Relaxed crystal structures

GaAl2P3 (Cc), relaxed in r2SCANh:
{"group": "Cc", "cell": {"a": 6.691, "b": 11.589, "c": 6.69, "beta": 109.43}, "sites": [["Ga", "4a", 0, 0.0831, 0], ["Al", "4a", 0.0002, 0.2499, 0.5], ["Al", "4a", 0.4996, 0.0834, 0.4999], ["P", "4a", 0.375, 0.4168, 0.1252], ["P", "4a", 0.3751, 0.2503, 0.625], ["P", "4a", 0.3748, 0.0834, 0.1248]]}

GaAl2Sb3 (Cc), relaxed in r2SCANh:
{"group": "Cc", "cell": {"a": 7.527, "b": 13.041, "c": 7.528, "beta": 109.39}, "sites": [["Ga", "4a", 0, 0.0828, 0], ["Al", "4a", 0.0001, 0.2497, 0.4997], ["Al", "4a", 0.4995, 0.0835, 0.4996], ["Sb", "4a", 0.3756, 0.4173, 0.1262], ["Sb", "4a", 0.3754, 0.251, 0.6246], ["Sb", "4a", 0.3735, 0.0834, 0.1244]]}

GaAl2As3 (Cc), relaxed in r2SCANh:
{"group": "Cc", "cell": {"a": 6.937, "b": 12.016, "c": 6.936, "beta": 109.43}, "sites": [["Ga", "4a", 0, 0.0831, 0], ["Al", "4a", 0.0002, 0.25, 0.4998], ["Al", "4a", 0.4993, 0.0834, 0.4996], ["As", "4a", 0.3746, 0.4166, 0.1249], ["As", "4a", 0.3749, 0.2501, 0.625], ["As", "4a", 0.375, 0.0834, 0.1248]]}

InAl2As3 (Cc), relaxed in r2SCANh:
{"group": "Cc", "cell": {"a": 7.098, "b": 12.314, "c": 7.094, "beta": 109.31}, "sites": [["In", "4a", 0, 0.0862, 0], ["Al", "4a", -0.0007, 0.2534, 0.4993], ["Al", "4a", 0.4996, 0.0829, 0.4998], ["As", "4a", 0.3636, 0.4075, 0.1102], ["As", "4a", 0.3672, 0.2397, 0.6307], ["As", "4a", 0.3922, 0.0822, 0.1323]]}

InAl2As3 (P3m1), relaxed in r2SCANh:
{"group": "P3m1", "cell": {"a": 4.107, "c": 10.061}, "sites": [["In", "1a", 0, 0, 0], ["As", "1a", 0, 0, 0.2613], ["Al", "1b", "1/3", "2/3", 0.3373], ["As", "1b", "1/3", "2/3", 0.5817], ["Al", "1c", "2/3", "1/3", 0.6584], ["As", "1c", "2/3", "1/3", 0.9006]]}

InAl2Sb3 (Cc), relaxed in r2SCANh:
{"group": "Cc", "cell": {"a": 7.685, "b": 13.323, "c": 7.683, "beta": 109.29}, "sites": [["In", "4a", 0, 0.0857, 0], ["Al", "4a", -0.0006, 0.2529, 0.4996], ["Al", "4a", 0.4994, 0.0829, 0.5003], ["Sb", "4a", 0.3657, 0.4093, 0.1133], ["Sb", "4a", 0.3687, 0.2418, 0.6299], ["Sb", "4a", 0.3887, 0.0824, 0.1314]]}
